Relaxed surfaces of SrAl2O4 (P21)

Miller indices refer to the conventional cell with roughly a = 8.4 Å, b = 8.8 Å, c = 5.2 Å, beta = 93.4°. A slab's termination, or an adsorbate's site, needn't be the most stable one. Unless it was free, the lattice is the bulk crystal's, which may come from another functional.

A (10-1) slab (16 Al, 32 O and 8 Sr atoms), relaxed in r2SCAN with the first 24 atoms held:
56
Lattice="8.8083 0 0 0 9.6265 0 0 0 25.5303" pbc="T T F"
O 6.346 3.178 10.979
O 8.686 5.475 11.095
O 7.831 8.073 11.201
O 5.883 5.908 11.392
Sr 0.023 3.011 11.689
O 2.615 6.065 11.709
O 5.933 0.478 11.982
Sr 4.363 7.845 12.002
O 2.805 0.441 12.134
Al 5.923 4.351 12.222
Al 7.405 9.235 12.443
O 8.744 0.704 12.694
O 4.34 3.933 12.836
Al 3.001 5.029 13.088
Al 1.519 0.287 13.308
O 7.209 4.197 13.397
O 1.529 4.16 13.548
Sr 8.767 6.42 13.528
Sr 4.427 1.626 13.841
O 7.019 8.199 13.822
O 1.478 8.357 14.139
O 3.427 6.191 14.329
O 4.281 8.789 14.435
O 1.942 1.46 14.552
O 4.219 8.106 7.626
Al 2.879 8.194 8.731
Al 5.476 8.525 8.787
O 6.667 7.209 9.031
Sr 8.567 8.845 9.01
O 1.948 0.076 9.147
O 6.418 0.416 9.171
O 1.746 6.925 9.159
Sr 4.092 4.193 9.758
O 4.104 8.75 9.989
O 4.169 1.887 10.085
O 1.851 3.975 10.059
Al 3.078 0.602 10.386
Al 1.486 5.642 10.388
Al 5.817 1.479 10.507
Al 7.289 6.532 10.573
Al 1.413 3.158 15.023
Al 2.885 7.732 14.957
Al 7.482 4.036 15.145
Al 5.89 8.622 15.142
O 8.573 2.751 15.445
O 6.256 0.663 15.472
O 8.508 5.514 15.542
Sr 8.496 0.445 15.772
O 2.014 4.222 16.36
O 6.352 4.562 16.384
O 6.15 7.34 16.371
Sr 4.163 5.42 16.52
O 2.263 7.055 16.499
Al 1.072 5.739 16.744
Al 7.283 6.07 16.799
O 8.623 6.158 17.905

A (10-1) slab with F added as an adsorbate (16 Al, 1 F, 32 O and 8 Sr atoms, net moment 1 μB), relaxed in r2SCAN with the first 38 atoms held:
57
Lattice="8.8083 0 0 0 9.6265 0 0 0 25.5303" pbc="T T F"
O 4.219 8.106 6.376
Al 2.879 8.194 7.481
Al 5.476 8.525 7.537
O 6.667 7.209 7.781
Sr 8.567 8.845 7.76
O 1.948 0.076 7.897
O 6.418 0.416 7.921
O 1.746 6.925 7.909
Sr 4.092 4.193 8.508
O 4.104 8.75 8.739
O 4.169 1.887 8.835
O 1.851 3.975 8.809
Al 3.078 0.602 9.136
Al 1.486 5.642 9.138
Al 5.817 1.479 9.257
Al 7.289 6.532 9.323
O 6.346 3.178 9.729
O 8.686 5.475 9.845
O 7.831 8.073 9.951
O 5.883 5.908 10.142
Sr 0.023 3.011 10.439
O 2.615 6.065 10.459
O 5.933 0.478 10.732
Sr 4.363 7.845 10.752
O 2.805 0.441 10.884
Al 5.923 4.351 10.972
Al 7.405 9.235 11.193
O 8.744 0.704 11.444
O 4.34 3.933 11.586
Al 3.001 5.029 11.838
Al 1.519 0.287 12.058
O 7.209 4.197 12.147
O 1.529 4.16 12.298
Sr 8.767 6.42 12.278
Sr 4.427 1.626 12.591
O 7.019 8.199 12.572
O 1.478 8.357 12.889
O 3.427 6.191 13.079
O 1.916 1.433 13.349
O 4.197 8.718 13.472
Al 2.807 7.661 13.791
Al 1.612 3.213 13.868
Al 7.546 4.019 13.903
Al 5.841 8.372 13.937
O 6.516 0.395 14.146
F 3.541 3.183 14.092
O 8.669 2.749 14.195
O 8.412 5.593 14.322
Sr 0.077 0.476 14.682
O 6.353 4.424 15.151
O 6.007 7.185 15.178
O 1.773 4.311 15.337
Sr 4.053 5.184 15.251
O 2.129 7.089 15.307
Al 0.929 5.809 15.612
Al 7.169 5.96 15.609
O 8.453 6.197 16.741

A (10-1) slab with F added as an adsorbate (16 Al, 1 F, 32 O and 8 Sr atoms, net moment 1 μB), relaxed in r2SCAN with the first 38 atoms held:
57
Lattice="8.8083 0 0 0 9.6265 0 0 0 25.5303" pbc="T T F"
O 4.219 8.106 6.376
Al 2.879 8.194 7.481
Al 5.476 8.525 7.537
O 6.667 7.209 7.781
Sr 8.567 8.845 7.76
O 1.948 0.076 7.897
O 6.418 0.416 7.921
O 1.746 6.925 7.909
Sr 4.092 4.193 8.508
O 4.104 8.75 8.739
O 4.169 1.887 8.835
O 1.851 3.975 8.809
Al 3.078 0.602 9.136
Al 1.486 5.642 9.138
Al 5.817 1.479 9.257
Al 7.289 6.532 9.323
O 6.346 3.178 9.729
O 8.686 5.475 9.845
O 7.831 8.073 9.951
O 5.883 5.908 10.142
Sr 0.023 3.011 10.439
O 2.615 6.065 10.459
O 5.933 0.478 10.732
Sr 4.363 7.845 10.752
O 2.805 0.441 10.884
Al 5.923 4.351 10.972
Al 7.405 9.235 11.193
O 8.744 0.704 11.444
O 4.34 3.933 11.586
Al 3.001 5.029 11.838
Al 1.519 0.287 12.058
O 7.209 4.197 12.147
O 1.529 4.16 12.298
Sr 8.767 6.42 12.278
Sr 4.427 1.626 12.591
O 7.019 8.199 12.572
O 1.478 8.357 12.889
O 3.427 6.191 13.079
O 1.973 1.518 13.318
O 4.174 8.702 13.464
Al 1.386 3.161 13.77
Al 2.803 7.647 13.784
Al 7.456 4.036 13.89
Al 5.864 8.501 13.924
O 6.285 0.589 14.13
O 8.539 2.713 14.157
O 8.464 5.482 14.329
Sr 8.563 0.404 14.55
O 6.227 4.455 15.013
O 1.993 4.152 15.127
O 6.261 7.329 15.129
O 2.121 6.986 15.282
Sr 4.109 5.377 15.491
Al 1.016 5.618 15.467
Al 6.966 5.901 15.897
O 8.563 5.824 16.673
F 5.802 5.779 17.204

A (10-1) slab (16 Al, 32 O and 8 Sr atoms), relaxed in r2SCAN with the first 38 atoms held:
56
Lattice="8.8083 0 0 0 9.6265 0 0 0 25.5303" pbc="T T F"
O 4.219 8.106 6.376
Al 2.879 8.194 7.481
Al 5.476 8.525 7.537
O 6.667 7.209 7.781
Sr 8.567 8.845 7.76
O 1.948 0.076 7.897
O 6.418 0.416 7.921
O 1.746 6.925 7.909
Sr 4.092 4.193 8.508
O 4.104 8.75 8.739
O 4.169 1.887 8.835
O 1.851 3.975 8.809
Al 3.078 0.602 9.136
Al 1.486 5.642 9.138
Al 5.817 1.479 9.257
Al 7.289 6.532 9.323
O 6.346 3.178 9.729
O 8.686 5.475 9.845
O 7.831 8.073 9.951
O 5.883 5.908 10.142
Sr 0.023 3.011 10.439
O 2.615 6.065 10.459
O 5.933 0.478 10.732
Sr 4.363 7.845 10.752
O 2.805 0.441 10.884
Al 5.923 4.351 10.972
Al 7.405 9.235 11.193
O 8.744 0.704 11.444
O 4.34 3.933 11.586
Al 3.001 5.029 11.838
Al 1.519 0.287 12.058
O 7.209 4.197 12.147
O 1.529 4.16 12.298
Sr 8.767 6.42 12.278
Sr 4.427 1.626 12.591
O 7.019 8.199 12.572
O 1.478 8.357 12.889
O 3.427 6.191 13.079
O 1.968 1.534 13.312
O 4.171 8.697 13.41
Al 1.4 3.176 13.783
Al 2.804 7.671 13.774
Al 7.463 4.036 13.893
Al 5.854 8.599 13.916
O 6.224 0.661 14.158
O 8.555 2.754 14.192
O 8.488 5.512 14.3
Sr 8.461 0.451 14.495
O 1.995 4.198 15.139
O 6.318 4.551 15.12
O 6.179 7.347 15.155
Sr 4.135 5.409 15.286
O 2.188 6.998 15.292
Al 1.025 5.676 15.54
Al 7.261 6.042 15.571
O 8.575 6.052 16.705
